Relaxed structures: P42/mnm MgF2(100) on Pnma BeAl2O4(010)

3 cells of MgF2(100) on 1 of BeAl2O4(010), with [010] along [001]; the film is strained by +3.3% and −3.7% in the plane and +1.0% along its normal. The learned potential PET-MAD placed the film on the substrate, for up to three pairs of terminations. DFT then relaxed up to 6 Å on each side of the interface, with the rest of the substrate held and the rest of the film rigid, and the same atoms of each slab alone.

The interface (24 Al, 12 Be, 48 F, 24 Mg and 48 O atoms), relaxed in r2SCAN+rVV10:
156
Lattice="4.4146 0 0 0 9.3773 0 0 0 50.4" pbc="T T F"
O 3.257 8.018 7.496
O 0.931 1.437 7.682
Al 4.34 9.311 7.73
O 3.102 5.615 8.848
Be 1.858 0.814 8.862
O 0.894 4.022 8.906
Al 2.436 7.301 8.933
O 3.402 0.886 8.988
O 1.136 8.678 8.95
Al 0.092 2.456 9.085
Be 0.144 5.353 9.071
Al 2.172 4.665 10.11
O 1.042 6.223 10.08
O 1.134 1.477 10.248
O 3.304 3.137 10.349
Al 0.002 9.361 10.344
O 3.301 7.865 10.426
O 1.258 3.849 11.62
Be 4.104 3.845 11.634
O 3.343 5.314 11.611
Al 0.031 6.799 11.625
O 3.275 0.636 11.677
Al 2.188 2.153 11.667
O 0.952 8.513 11.669
Be 2.506 8.518 11.686
O 3.34 3.157 12.926
O 3.282 7.845 12.926
Al 0 0 13.009
Al 2.207 4.689 13.009
O 1.133 1.532 13.093
O 1.075 6.221 13.093
O 3.474 0.847 14.375
Be 1.916 0.871 14.375
Al 4.392 2.556 14.375
O 1.067 4.059 14.375
O 3.148 5.536 14.375
Be 0.291 5.56 14.375
Al 2.23 7.244 14.375
O 1.141 8.748 14.375
Al 0 0 15.74
O 1.133 1.532 15.656
Al 2.207 4.689 15.74
O 1.075 6.221 15.656
O 3.34 3.157 15.823
O 3.282 7.845 15.823
O 3.274 0.629 17.105
Al 2.185 2.133 17.105
O 1.267 3.841 17.105
Be 4.123 3.818 17.105
O 3.348 5.318 17.105
Al 0.022 6.821 17.105
O 0.941 8.53 17.105
Be 2.499 8.506 17.105
O 3.34 3.157 18.387
O 3.282 7.845 18.387
Al 0 0 18.47
Al 2.207 4.689 18.47
O 1.133 1.532 18.553
O 1.075 6.221 18.553
Al 4.404 2.529 19.792
O 1.061 4.053 19.805
Be 0.289 5.561 19.793
O 3.149 5.557 19.816
Be 1.91 0.83 19.853
O 3.478 0.835 19.863
Al 2.245 7.274 19.874
O 1.142 8.75 19.872
O 1.119 1.552 21.126
Al 2.185 4.702 21.128
O 1.064 6.194 21.081
O 3.345 3.217 21.194
Al 0.007 0.005 21.377
O 3.279 7.827 21.412
Al 2.348 2.18 22.358
O 1.21 3.784 22.517
Be 4.073 3.883 22.532
O 3.261 5.38 22.511
Al 0.102 6.837 22.513
O 3.175 0.651 22.576
O 0.948 8.451 22.646
Be 2.464 8.616 22.681
O 3.25 3.186 23.693
Al 2.075 4.796 23.744
O 0.808 5.998 24.004
F 3.163 7.866 24.166
F 2.456 1.265 25.123
F 2.698 4.848 25.348
Mg 3.556 2.833 25.617
Mg 3.629 9.232 25.572
Mg 4.156 6.11 25.684
F 0.235 1.379 26.418
F 0.389 4.387 26.435
F 0.341 7.792 26.398
F 2.526 2.967 27.226
F 2.612 6.247 27.21
F 2.532 9.163 27.197
Mg 1.54 1.399 27.943
Mg 1.617 4.549 27.976
Mg 1.568 7.691 28.026
F 0.638 2.983 28.848
F 0.616 6.102 28.785
F 0.621 9.234 28.844
F 2.835 1.411 29.449
F 2.849 4.559 29.469
F 2.825 7.672 29.512
Mg 3.765 2.985 30.324
Mg 3.765 6.11 30.324
Mg 3.765 9.236 30.324
F 0.235 1.418 31.212
F 0.235 4.544 31.212
F 0.235 7.67 31.212
F 2.44 2.981 31.75
F 2.44 6.107 31.75
F 2.44 9.233 31.75
Mg 1.557 1.421 32.639
Mg 1.557 4.547 32.639
Mg 1.557 7.673 32.639
F 0.673 2.987 33.529
F 0.673 6.112 33.529
F 0.673 9.238 33.529
F 2.878 1.425 34.068
F 2.878 4.551 34.068
F 2.878 7.677 34.068
Mg 3.765 2.985 34.955
Mg 3.765 6.11 34.955
Mg 3.765 9.236 34.955
F 0.235 1.418 35.842
F 0.235 4.544 35.842
F 0.235 7.67 35.842
F 2.44 2.981 36.38
F 2.44 6.107 36.38
F 2.44 9.233 36.38
Mg 1.557 1.421 37.27
Mg 1.557 4.547 37.27
Mg 1.557 7.673 37.27
F 0.648 2.983 38.145
F 0.648 6.109 38.145
F 0.648 9.235 38.145
F 2.851 1.42 38.737
F 2.851 4.546 38.737
F 2.851 7.672 38.737
Mg 3.765 2.983 39.604
Mg 3.765 6.109 39.604
Mg 3.765 9.234 39.604
F 0.294 1.42 40.454
F 0.294 4.545 40.454
F 0.294 7.671 40.454
F 2.554 2.984 41.138
F 2.554 6.11 41.138
F 2.554 9.236 41.138
Mg 1.492 1.419 41.973
Mg 1.492 4.545 41.973
Mg 1.492 7.671 41.973
F 0.868 2.981 42.91
F 0.868 6.107 42.91
F 0.868 9.233 42.91

The strained slab of P42/mnm MgF2(100) alone (48 F and 24 Mg atoms), relaxed in r2SCAN+rVV10:
72
Lattice="4.4146 0 0 0 9.3773 0 0 0 32" pbc="T T F"
F 3.069 1.398 6.902
F 3.069 4.524 6.902
F 3.069 7.65 6.902
Mg 3.704 2.961 7.823
Mg 3.704 6.087 7.823
Mg 3.704 9.213 7.823
F 0.353 1.398 8.659
F 0.353 4.524 8.659
F 0.353 7.65 8.659
F 2.508 2.961 9.342
F 2.508 6.087 9.342
F 2.508 9.213 9.342
Mg 1.566 1.398 10.187
Mg 1.566 4.524 10.187
Mg 1.566 7.65 10.187
F 0.652 2.961 11.059
F 0.652 6.087 11.059
F 0.652 9.213 11.059
F 2.859 1.399 11.653
F 2.859 4.525 11.653
F 2.859 7.651 11.653
Mg 3.769 2.962 12.527
Mg 3.769 6.088 12.527
Mg 3.769 9.214 12.527
F 0.24 1.396 13.415
F 0.24 4.522 13.415
F 0.24 7.648 13.415
F 2.445 2.959 13.953
F 2.445 6.085 13.953
F 2.445 9.211 13.953
Mg 1.562 1.399 14.842
Mg 1.562 4.525 14.842
Mg 1.562 7.651 14.842
F 0.678 2.965 15.732
F 0.678 6.09 15.732
F 0.678 9.216 15.732
F 2.882 1.403 16.271
F 2.882 4.529 16.271
F 2.882 7.654 16.271
Mg 3.769 2.962 17.158
Mg 3.769 6.088 17.158
Mg 3.769 9.214 17.158
F 0.24 1.396 18.046
F 0.24 4.522 18.046
F 0.24 7.648 18.046
F 2.445 2.959 18.584
F 2.445 6.085 18.584
F 2.445 9.211 18.584
Mg 1.562 1.399 19.473
Mg 1.562 4.525 19.473
Mg 1.562 7.651 19.473
F 0.653 2.961 20.348
F 0.653 6.087 20.348
F 0.653 9.213 20.348
F 2.855 1.398 20.94
F 2.855 4.524 20.94
F 2.855 7.65 20.94
Mg 3.77 2.961 21.808
Mg 3.77 6.087 21.808
Mg 3.77 9.212 21.808
F 0.299 1.397 22.657
F 0.299 4.523 22.657
F 0.299 7.649 22.657
F 2.559 2.962 23.341
F 2.559 6.088 23.341
F 2.559 9.214 23.341
Mg 1.497 1.397 24.176
Mg 1.497 4.523 24.176
Mg 1.497 7.649 24.176
F 0.872 2.959 25.113
F 0.872 6.085 25.113
F 0.872 9.211 25.113
